Relaxed point defects in Bi3TaO7 (C2221)

Each is one defect in a periodic cell, named by the atoms that it adds and removes. Nearby atoms may have rearranged, and its site needn't be the most stable one. Unless it was free, the lattice is the bulk crystal's, which may come from another functional.

Bi in place of one O atom (Bi19O41Ta6, charge -1), loosely relaxed in r2SCAN:
66
Lattice="3.9372 -5.4656 -7.6083 3.9372 5.4656 -7.6083 7.8743 0 7.6083" pbc="T T T"
Bi 7.475 -0.013 -11.316
O 7.889 1.474 -9.702
Bi 6.046 2.828 -9.662
Bi 5.993 -2.815 -9.642
O 11.823 -0.707 -9.489
O 8.041 -1.53 -9.182
O 5.351 1.444 -7.981
O 10.214 1.199 -7.926
Bi 8.24 -0.051 -7.611
Ta 11.837 0.02 -7.628
Bi 4.373 -2.225 -7.316
O 10.235 -1.303 -7.295
O 6.273 4.151 -7.277
O 13.053 -1.375 -7.169
O 3.861 3.887 -5.855
O 7.858 -1.349 -5.829
O 4.047 0.582 -5.753
Bi 9.712 -2.748 -5.714
O 11.73 0.617 -5.741
Bi 5.78 2.624 -5.692
Bi 9.92 2.558 -5.65
Bi 6.252 -2.996 -5.378
O 7.812 1.54 -5.445
O 4.375 -4.353 -5.258
O 2.694 -1.53 -4.214
O 10.315 -1.274 -4.139
O 13.14 -1.305 -4.105
O 6.423 4.061 -4.065
O 9.367 4.082 -4.11
O 5.61 -1.367 -4.027
Ta 3.973 -0.116 -3.874
Bi 7.567 0.058 -3.794
Ta 11.73 0.053 -3.849
Ta 7.848 5.349 -3.801
O 2.601 1.128 -3.575
O 13.41 1.256 -3.584
O 9.523 -4.328 -3.487
O 5.516 1.206 -3.473
O 10.588 1.631 -3.532
O 6.8 -4.07 -3.276
O 11.913 -3.837 -2.39
Bi 9.977 -2.654 -1.962
O 7.999 1.5 -2.044
Bi 9.736 2.969 -1.962
O 3.998 -0.701 -1.947
O 11.605 -0.239 -1.92
Bi 6.064 2.789 -1.9
Bi 5.829 -2.646 -1.816
O 11.866 4.066 -1.786
O 7.852 -1.534 -1.719
O 2.442 1.059 -0.517
O 9.152 -4.063 -0.428
O 5.276 1.336 -0.319
O 10.192 1.651 -0.205
Ta 11.638 0.441 -0.099
Ta 3.996 -0.061 -0.045
Bi 7.899 -0.072 -0.018
Bi 0.418 -0.121 0.108
O 5.175 -1.556 0.303
O 9.875 -0.82 0.321
Bi 9.69 -2.708 1.744
O 7.772 -1.565 1.677
O 3.932 0.401 1.908
Bi 9.819 2.682 1.937
O 7.756 1.568 2.02
Bi 7.567 0.106 3.785

Bi in place of one O atom (Bi19O41Ta6, charge +2, atomic moments summing to 0.8 μB), loosely relaxed in r2SCAN:
66
Lattice="3.9372 -5.4656 -7.6083 3.9372 5.4656 -7.6083 7.8743 0 7.6083" pbc="T T T"
Bi 7.519 -0.038 -11.33
O 7.856 -1.381 -9.694
O 8.04 1.401 -9.565
Bi 5.83 -2.707 -9.502
O 11.712 -0.599 -9.504
Bi 6.213 2.779 -9.437
O 5.524 1.323 -7.923
O 10.194 1.257 -7.8
Bi 8.244 0.013 -7.652
Bi 4.407 5.165 -7.665
Ta 11.846 -0.019 -7.558
Ta 4.022 0.148 -7.602
O 6.285 4.117 -7.373
O 10.191 -1.266 -7.316
O 4.984 -1.474 -7.033
O 3.929 3.932 -5.872
Bi 9.73 -2.864 -5.846
O 7.809 -1.655 -5.788
O 7.84 1.402 -5.785
O 4.052 0.728 -5.681
Bi 5.804 2.568 -5.706
Bi 9.763 2.636 -5.727
O 11.9 0.545 -5.645
Bi 6.094 -2.83 -5.499
O 10.494 -1.445 -4.161
O 2.735 -1.328 -4.166
O 6.43 4.099 -4.119
O 9.307 4.134 -4.121
O 5.62 -1.271 -4.024
O 13.445 -1.338 -4.012
Ta 3.99 0.028 -3.794
Bi 7.592 0.043 -3.761
Ta 7.799 5.408 -3.795
Ta 11.787 -0.092 -3.736
O 9.487 -4.275 -3.596
O 5.674 1.251 -3.529
O 6.753 -3.903 -3.436
O 10.633 1.378 -3.361
O 2.828 1.495 -3.392
O 13.478 1.12 -3.333
O 11.876 -3.886 -2.356
Bi 9.913 -2.656 -2.151
O 7.967 1.66 -2.154
Bi 6.09 2.852 -2.002
O 4.047 -0.568 -1.902
Bi 9.828 2.866 -1.909
Bi 5.895 -2.622 -1.8
O 7.886 -1.337 -1.847
O 11.822 -0.627 -1.838
O 12.014 3.877 -1.722
O 9.105 -4.124 -0.506
O 2.372 1.175 -0.346
O 5.335 1.375 -0.323
O 10.484 1.499 -0.299
Ta 3.986 0.045 -0.016
Bi 8.255 0.025 -0.048
O 4.99 -1.57 0.356
O 10.185 -0.946 0.389
O 9.099 3.983 0.372
Bi 10.997 -3.031 0.684
O 7.58 -1.415 1.373
O 3.881 0.559 1.897
Bi 9.969 2.637 1.926
O 7.883 1.466 2.029
Bi 8.969 -2.636 2.668
Bi 7.472 0.135 3.707

Bi in place of one O atom (Bi19O41Ta6, charge +4, atomic moments summing to 0.8 μB), loosely relaxed in r2SCAN:
66
Lattice="3.9372 -5.4656 -7.6083 3.9372 5.4656 -7.6083 7.8743 0 7.6083" pbc="T T T"
Bi 7.518 -0.03 -11.36
O 7.947 -1.461 -9.885
Bi 5.956 -2.697 -9.6
O 11.809 -0.463 -9.503
O 7.929 1.308 -9.523
Bi 6.163 2.79 -9.502
O 6.156 -4.285 -7.902
O 5.351 1.423 -7.925
O 10.209 1.313 -7.825
Bi 8.299 0.029 -7.612
Ta 11.91 0.063 -7.588
Ta 4 0.159 -7.591
Bi 4.353 4.978 -7.62
O 10.269 -1.206 -7.316
O 6.309 4.092 -7.324
O 5.139 -1.402 -7.154
O 13.135 -1.369 -7.235
Bi 9.789 -2.842 -5.886
O 7.879 1.399 -5.879
O 3.953 3.864 -5.764
O 11.856 0.615 -5.653
O 3.983 0.657 -5.678
Bi 5.847 2.522 -5.677
Bi 9.806 2.673 -5.687
O 7.889 -1.669 -5.555
Bi 6.192 -2.868 -5.421
O 10.541 -1.447 -4.191
O 6.571 4.044 -4.16
O 2.682 -1.445 -4.118
O 9.389 4.199 -4.073
O 5.586 -1.248 -4.018
O 13.452 -1.247 -3.982
Ta 3.939 -0.028 -3.8
Ta 7.83 5.43 -3.81
O 9.49 -4.207 -3.691
Bi 7.516 0.031 -3.696
Ta 11.733 0.008 -3.743
O 5.578 1.269 -3.484
O 13.343 1.317 -3.452
O 2.688 1.418 -3.496
O 6.688 -3.912 -3.432
O 10.457 1.394 -3.421
Bi 9.784 -2.58 -2.297
O 11.828 -3.818 -2.228
Bi 6.049 2.851 -1.964
O 7.776 -1.424 -1.948
O 3.943 -0.532 -1.893
O 11.765 -0.522 -1.853
Bi 9.722 2.802 -1.864
Bi 5.812 -2.618 -1.796
O 7.881 1.468 -1.818
O 11.916 3.745 -1.721
O 5.06 1.576 -0.388
O 9.193 -3.954 -0.342
O 10.231 1.311 -0.229
Bi 8.29 -0.037 0.036
Ta 3.912 0.083 -0.009
Bi 11.519 -3.027 0.132
O 5.189 -1.331 0.398
O 10.253 -1.224 0.419
O 7.814 -1.515 1.927
O 3.835 0.649 1.903
O 7.9 1.329 1.949
Bi 9.912 2.658 1.97
Bi 9.411 -2.851 2.209
Bi 7.495 0.081 3.764

Bi in place of one Ta atom (Bi19O42Ta5, charge -2), loosely relaxed in r2SCAN:
66
Lattice="3.9372 -5.4656 -7.6083 3.9372 5.4656 -7.6083 7.8743 0 7.6083" pbc="T T T"
Bi 7.515 0.09 -11.479
Bi 6.012 2.808 -9.572
O 11.829 -0.596 -9.505
O 7.846 1.46 -9.528
Bi 5.792 -2.592 -9.44
O 7.959 -1.888 -9.003
O 5.273 1.44 -7.953
O 10.25 1.236 -7.88
O 5.894 -4.055 -7.804
Ta 3.996 0.009 -7.612
Ta 11.847 0.006 -7.632
Bi 8.215 -0.184 -7.548
O 6.105 4.195 -7.413
O 5.345 -1.337 -7.252
O 10.231 -1.255 -7.291
O 7.858 -1.571 -5.795
Bi 5.762 2.691 -5.817
Bi 5.985 -2.845 -5.688
Bi 9.803 -2.843 -5.723
O 3.929 0.598 -5.725
O 11.817 0.568 -5.722
Bi 9.898 2.649 -5.671
O 3.907 4.041 -5.736
O 7.766 1.401 -5.568
O 3.851 -3.96 -5.451
O 2.408 -1.274 -4.306
O 6.606 4.057 -4.26
O 5.462 -1.233 -4.235
O 10.436 -1.312 -4.132
O 13.368 -1.292 -4.138
O 9.452 4.193 -4.105
Bi 7.437 0.006 -3.853
Ta 7.82 -5.453 -3.839
Ta 3.849 -0.066 -3.84
Ta 11.813 0.004 -3.827
O 13.495 1.199 -3.585
O 9.463 -4.198 -3.48
O 6.535 -4.106 -3.42
O 5.51 1.164 -3.363
O 10.793 1.569 -3.388
O 2.731 1.406 -3.309
O 8.068 1.49 -2.162
O 11.759 -3.892 -2.055
O 3.864 -0.995 -2.141
Bi 9.925 -2.596 -1.94
O 11.851 -0.572 -1.916
Bi 6.132 2.774 -1.915
Bi 9.835 2.843 -1.873
Bi 5.73 -2.685 -1.775
O 11.84 4.129 -1.807
O 7.782 -1.374 -1.677
O 9.195 -4.062 -0.386
O 10.317 1.315 -0.315
O 6.118 1.322 -0.233
Bi 3.996 0.103 -0.139
Bi 8.095 0.129 -0.124
Bi 0.24 -0.006 -0.021
O 10.401 -1.372 0.24
O 5.077 -1.725 0.318
O 9.108 3.991 0.391
O 7.743 -1.465 1.658
Bi 9.635 -2.727 1.79
Bi 9.932 2.638 1.947
O 4.001 0.74 1.987
O 7.914 1.6 2.174
Bi 7.499 0.079 3.833
